Relaxed structures: P4mm PbTiO3(100) on P-4m2 CdZnTe2(001) [zincblende (100)]

5 cells of PbTiO3(100) on 4 of CdZnTe2(001), with [012] along [010]; the film is strained by +1.7% and −4.1% in the plane and +1.0% along its normal. The learned potential PET-MAD placed the film on the substrate, for up to three pairs of terminations. DFT then relaxed up to 6 Å on each side of the interface, with the rest of the substrate held and the rest of the film rigid, and the same atoms of each slab alone.

The strained slab of P4mm PbTiO3(100) alone (75 O, 25 Pb and 25 Ti atoms), relaxed in r2SCAN+rVV10:
125
Lattice="0 8.861 0 -8.861 0 0 0 0 30.72" pbc="T T F"
O -5.362 2.034 6.536
O -0.087 0.238 6.638
O -2.714 1.139 6.597
O -8.045 2.894 6.564
O -1.853 3.778 6.648
O -4.475 4.689 6.621
O -7.125 5.574 6.593
O -0.92 6.415 6.622
O -3.588 7.317 6.563
O -6.269 8.229 6.575
Ti -7.029 1.341 6.72
Ti -3.599 3.094 6.744
Ti -8.799 4.847 6.732
Ti -5.318 6.663 6.736
Ti -1.835 8.426 6.732
Pb -0.879 2.227 8.263
Pb -2.628 5.76 8.283
Pb -8.012 7.587 8.299
O -7.093 1.165 8.533
O -0.001 4.668 8.548
O -5.361 6.477 8.545
Pb -4.436 0.507 8.597
O -3.642 2.887 8.561
Pb -6.193 4.076 8.553
O -1.861 8.22 8.55
O -0.031 0.253 10.536
O -2.719 1.136 10.504
O -5.346 1.998 10.531
O -8.002 2.924 10.524
O -1.802 3.8 10.544
O -4.489 4.681 10.501
Ti -0.024 4.914 10.547
O -7.11 5.546 10.533
O -0.923 6.47 10.515
O -6.237 8.242 10.512
Ti -1.775 8.444 10.545
Ti -7.127 1.36 10.554
Ti -3.533 3.144 10.557
Ti -5.323 6.692 10.559
O -3.583 7.348 10.557
Pb -4.513 0.622 12.478
O -7.096 1.087 12.48
Pb -0.969 2.395 12.478
O -3.552 2.86 12.48
Pb -6.286 4.167 12.478
O -0.007 4.632 12.48
Pb -2.741 5.939 12.478
O -5.324 6.404 12.48
Pb -8.058 7.711 12.478
O -1.78 8.176 12.48
O -0.004 0.211 14.445
O -2.706 1.122 14.448
Ti -7.123 1.363 14.442
O -5.321 1.983 14.445
O -8.023 2.895 14.448
Ti -3.578 3.135 14.442
O -1.776 3.756 14.445
O -4.479 4.667 14.448
Ti -0.034 4.908 14.442
O -7.093 5.528 14.445
O -0.934 6.439 14.448
Ti -5.351 6.68 14.442
O -3.549 7.3 14.445
O -6.251 8.211 14.448
Ti -1.806 8.452 14.442
Pb -4.513 0.622 16.413
O -7.096 1.087 16.414
Pb -0.969 2.395 16.413
O -3.552 2.86 16.414
Pb -6.286 4.167 16.413
O -0.007 4.632 16.414
Pb -2.741 5.939 16.413
O -5.324 6.404 16.414
Pb -8.058 7.711 16.413
O -1.78 8.176 16.414
O -0.004 0.211 18.38
O -2.706 1.122 18.382
Ti -7.123 1.363 18.377
O -5.321 1.983 18.38
O -8.023 2.895 18.382
Ti -3.578 3.135 18.377
O -1.776 3.756 18.38
O -4.479 4.667 18.382
Ti -0.034 4.908 18.377
O -7.093 5.528 18.38
O -0.934 6.439 18.382
Ti -5.351 6.68 18.377
O -3.549 7.3 18.38
O -6.251 8.211 18.382
Ti -1.806 8.452 18.377
Pb -4.465 0.618 20.297
O -7.117 1.084 20.324
Pb -0.92 2.39 20.297
O -3.572 2.856 20.324
Pb -6.237 4.162 20.297
O -0.028 4.628 20.324
Pb -2.693 5.934 20.297
O -5.345 6.4 20.324
Pb -8.009 7.706 20.297
O -1.8 8.173 20.324
O -8.86 0.199 22.327
O -2.748 1.125 22.316
Ti -7.126 1.353 22.346
O -5.315 1.971 22.327
O -8.065 2.897 22.316
Ti -3.582 3.125 22.346
O -1.771 3.743 22.327
O -4.52 4.669 22.316
Ti -0.037 4.897 22.346
O -7.088 5.515 22.327
O -0.976 6.441 22.316
Ti -5.354 6.67 22.346
O -3.543 7.287 22.327
O -6.293 8.214 22.316
Ti -1.81 8.442 22.346
Pb -4.489 0.758 24.167
O -7.094 1.072 24.203
Pb -0.944 2.53 24.167
O -3.55 2.844 24.203
Pb -6.261 4.302 24.167
O -0.006 4.616 24.203
Pb -2.716 6.074 24.167
O -5.322 6.389 24.203
Pb -8.033 7.846 24.167
O -1.778 8.161 24.203

The interface (16 Cd, 75 O, 25 Pb, 32 Te, 25 Ti and 16 Zn atoms), relaxed in r2SCAN+rVV10:
189
Lattice="0 8.861 0 -8.861 0 0 0 0 57.6" pbc="T T F"
Te -2.208 0.237 7.171
Zn -6.643 2.222 7.166
Te -2.206 4.206 7.167
Te -6.639 4.668 7.171
Zn -2.213 6.652 7.166
Te -6.636 8.637 7.167
Cd -4.42 4.427 8.949
Cd -8.851 8.857 8.949
Cd -8.853 4.429 8.952
Cd -4.422 8.859 8.952
Te -8.853 2.212 10.693
Te -4.438 2.214 10.694
Te -4.422 6.643 10.693
Te -0.008 6.645 10.694
Zn -6.646 2.215 12.143
Zn -2.215 2.215 12.143
Zn -6.646 6.646 12.143
Zn -2.215 6.646 12.143
Te -6.646 0 13.606
Te -2.215 0 13.606
Te -6.646 4.431 13.606
Te -2.215 4.431 13.606
Cd -4.431 0 15.334
Cd 0 0 15.334
Cd -4.431 4.431 15.334
Cd 0 4.431 15.334
Te -4.431 2.215 17.061
Te 0 2.215 17.061
Te -4.431 6.646 17.061
Te 0 6.646 17.061
Zn -6.646 2.215 18.524
Zn -2.215 2.215 18.524
Zn -6.646 6.646 18.524
Zn -2.215 6.646 18.524
Te -6.646 0 19.987
Te -2.215 0 19.987
Te -6.646 4.431 19.987
Te -2.215 4.431 19.987
Cd -4.431 0 21.714
Cd 0 0 21.714
Cd -4.431 4.431 21.714
Cd 0 4.431 21.714
Te -4.431 2.215 23.442
Te 0 2.215 23.442
Te -4.431 6.646 23.442
Te 0 6.646 23.442
Zn -6.646 2.215 24.905
Zn -2.215 2.215 24.905
Zn -6.646 6.646 24.905
Zn -2.215 6.646 24.905
Te -6.616 8.859 26.33
Te -2.236 8.859 26.325
Te -6.605 4.424 26.402
Te -2.275 4.436 26.408
Cd -0.006 4.461 28.047
Cd -8.859 8.848 27.967
Cd -4.419 8.81 28.062
Cd -4.446 4.403 28.252
Te -8.59 2.18 29.7
Te -0.316 6.697 29.751
Te -4.337 2.068 29.924
Te -4.586 6.727 29.928
Zn -1.964 1.566 30.847
Zn -6.952 7.373 30.832
O -6.939 8.135 32.644
O -1.603 0.964 32.685
Pb -3.092 3.815 32.815
Pb -6.552 5.051 32.829
Pb -4.692 8.797 32.831
Pb -8.167 1.755 32.858
O -5.273 3.025 32.905
O -8.723 4.388 32.886
O -3.35 6.203 32.914
Pb -1.172 7.07 32.903
O -3.463 1.892 34.638
O -8.769 0.071 34.664
O -6.08 0.943 34.659
Ti -1.899 0.978 34.667
Ti -5.426 2.691 34.739
Ti -0.135 4.435 34.717
O -7.849 6.261 34.678
O -5.244 7.234 34.66
Ti -7.201 7.987 34.697
O -2.559 8.068 34.715
O -0.784 2.666 34.784
O -6.996 3.681 34.831
O -4.282 4.503 34.841
O -1.672 5.421 34.795
Ti -3.672 6.277 34.752
Pb -4.689 0.075 36.737
O -1.66 0.938 36.686
Pb -8.255 1.838 36.719
O -5.159 2.696 36.727
Pb -2.899 3.638 36.732
O -8.716 4.499 36.739
Pb -6.475 5.356 36.722
O -3.406 6.323 36.734
Pb -1.143 7.184 36.717
O -6.971 8.053 36.668
O -8.755 0.088 38.664
O -6.071 0.931 38.662
Ti -1.907 0.96 38.659
O -3.438 1.86 38.664
Ti -5.451 2.733 38.659
O -0.755 2.703 38.662
O -6.983 3.633 38.664
O -4.299 4.475 38.662
Ti -0.135 4.505 38.659
O -1.666 5.405 38.664
O -7.844 6.247 38.662
Ti -3.679 6.277 38.659
O -5.21 7.177 38.664
Ti -7.224 8.049 38.659
O -2.527 8.019 38.662
Pb -4.71 0.123 40.629
O -1.631 0.934 40.63
Pb -8.255 1.895 40.629
O -5.175 2.706 40.63
Pb -2.938 3.667 40.629
O -8.72 4.478 40.63
Pb -6.483 5.44 40.629
O -3.403 6.25 40.63
Pb -1.166 7.212 40.629
O -6.948 8.022 40.63
O -8.755 0.088 42.598
O -6.071 0.931 42.596
Ti -1.907 0.96 42.593
O -3.438 1.86 42.598
Ti -5.451 2.733 42.593
O -0.755 2.703 42.596
O -6.983 3.633 42.598
O -4.299 4.475 42.596
Ti -0.135 4.505 42.593
O -1.666 5.405 42.598
O -7.844 6.247 42.596
Ti -3.679 6.277 42.593
O -5.21 7.177 42.598
Ti -7.224 8.049 42.593
O -2.527 8.019 42.596
Pb -4.71 0.123 44.564
O -1.631 0.934 44.565
Pb -8.255 1.895 44.564
O -5.175 2.706 44.565
Pb -2.938 3.667 44.564
O -8.72 4.478 44.565
Pb -6.483 5.44 44.564
O -3.403 6.25 44.565
Pb -1.166 7.212 44.564
O -6.948 8.022 44.565
O -8.772 0.088 46.526
Ti -1.909 0.94 46.486
O -6.097 0.953 46.499
O -3.456 1.86 46.526
Ti -5.454 2.712 46.486
O -0.78 2.725 46.499
O -7 3.632 46.526
O -4.325 4.497 46.499
Ti -0.137 4.484 46.486
O -1.683 5.404 46.526
O -7.869 6.269 46.499
Ti -3.682 6.256 46.486
O -5.228 7.177 46.526
Ti -7.226 8.028 46.486
O -2.552 8.041 46.499
O -1.677 0.974 48.486
O -5.221 2.746 48.486
O -8.766 4.518 48.486
O -3.449 6.291 48.486
O -6.993 8.063 48.486
Pb -4.606 0.027 48.626
Pb -8.15 1.799 48.626
Pb -2.834 3.571 48.626
Pb -6.378 5.344 48.626
Pb -1.061 7.116 48.626
Ti -1.885 0.921 50.302
Ti -5.43 2.693 50.302
Ti -0.113 4.465 50.302
Ti -3.657 6.238 50.302
Ti -7.202 8.01 50.302
O -8.767 0.09 50.444
O -6.11 0.98 50.438
O -3.45 1.862 50.444
O -0.793 2.752 50.438
O -6.994 3.635 50.444
O -4.338 4.525 50.438
O -1.678 5.407 50.444
O -7.882 6.297 50.438
O -5.222 7.179 50.444
O -2.565 8.069 50.438

The strained slab of P4mm PbTiO3(100) alone (75 O, 25 Pb and 25 Ti atoms), relaxed in r2SCAN+rVV10:
125
Lattice="0 8.861 0 -8.861 0 0 0 0 30.72" pbc="T T F"
Pb -4.853 0.06 6.605
O -1.61 0.893 6.556
Pb -8.351 1.656 6.591
O -5.202 2.783 6.559
Pb -3.071 3.604 6.601
O -8.74 4.534 6.557
Pb -6.605 5.238 6.601
O -3.386 6.21 6.556
Pb -1.271 7.041 6.604
O -6.998 8.185 6.554
Ti -1.907 0.927 8.394
O -3.455 1.894 8.403
Ti -5.442 2.719 8.427
O -0.763 2.688 8.434
O -6.992 3.706 8.436
Ti -0.139 4.45 8.403
O -1.674 5.443 8.448
O -7.84 6.259 8.422
Ti -3.679 6.267 8.408
O -5.228 7.238 8.386
Ti -7.219 8.013 8.411
O -2.523 7.995 8.438
O -8.759 0.15 8.472
O -6.056 0.949 8.456
O -4.285 4.471 8.458
O -1.647 0.95 10.438
O -5.177 2.732 10.439
O -8.724 4.501 10.438
O -3.422 6.271 10.435
O -6.946 8.044 10.438
Pb -4.715 0.081 10.472
Pb -8.274 1.824 10.459
Pb -2.938 3.628 10.467
Pb -6.5 5.386 10.469
Pb -1.177 7.157 10.457
O -8.764 0.088 12.386
O -6.081 0.931 12.384
Ti -1.916 0.961 12.381
O -3.448 1.861 12.386
Ti -5.461 2.733 12.381
O -0.764 2.703 12.384
O -6.992 3.633 12.386
O -4.309 4.475 12.384
Ti -0.144 4.505 12.381
O -1.675 5.405 12.386
O -7.853 6.247 12.384
Ti -3.689 6.277 12.381
O -5.22 7.177 12.386
Ti -7.233 8.049 12.381
O -2.536 8.02 12.384
Pb -4.72 0.123 14.351
O -1.64 0.934 14.352
Pb -8.264 1.895 14.351
O -5.185 2.706 14.352
Pb -2.947 3.668 14.351
O -8.729 4.478 14.352
Pb -6.492 5.44 14.351
O -3.413 6.25 14.352
Pb -1.175 7.212 14.351
O -6.957 8.023 14.352
O -8.764 0.088 16.32
O -6.081 0.931 16.318
Ti -1.916 0.961 16.315
O -3.448 1.861 16.32
Ti -5.461 2.733 16.315
O -0.764 2.703 16.318
O -6.992 3.633 16.32
O -4.309 4.475 16.318
Ti -0.144 4.505 16.315
O -1.675 5.405 16.32
O -7.853 6.247 16.318
Ti -3.689 6.277 16.315
O -5.22 7.177 16.32
Ti -7.233 8.049 16.315
O -2.536 8.02 16.318
Pb -4.72 0.123 18.285
O -1.64 0.934 18.287
Pb -8.264 1.895 18.285
O -5.185 2.706 18.287
Pb -2.947 3.668 18.285
O -8.729 4.478 18.287
Pb -6.492 5.44 18.285
O -3.413 6.25 18.287
Pb -1.175 7.212 18.285
O -6.957 8.023 18.287
O -8.782 0.088 20.247
Ti -1.919 0.94 20.208
O -6.106 0.953 20.221
O -3.465 1.86 20.247
Ti -5.463 2.712 20.208
O -0.79 2.725 20.221
O -7.009 3.633 20.247
O -4.334 4.497 20.221
Ti -0.147 4.484 20.208
O -1.693 5.405 20.247
O -7.878 6.269 20.221
Ti -3.691 6.256 20.208
O -5.237 7.177 20.247
Ti -7.236 8.028 20.208
O -2.562 8.042 20.221
O -1.686 0.974 22.208
O -5.231 2.746 22.208
O -8.775 4.519 22.208
O -3.458 6.291 22.208
O -7.003 8.063 22.208
Pb -4.615 0.027 22.348
Pb -8.16 1.799 22.348
Pb -2.843 3.572 22.348
Pb -6.387 5.344 22.348
Pb -1.071 7.116 22.348
Ti -1.895 0.921 24.024
Ti -5.439 2.693 24.024
Ti -0.122 4.466 24.024
Ti -3.667 6.238 24.024
Ti -7.211 8.01 24.024
O -8.776 0.09 24.166
O -6.119 0.98 24.159
O -3.459 1.863 24.166
O -0.802 2.753 24.159
O -7.004 3.635 24.166
O -4.347 4.525 24.159
O -1.687 5.407 24.166
O -7.891 6.297 24.159
O -5.232 7.179 24.166
O -2.575 8.069 24.159
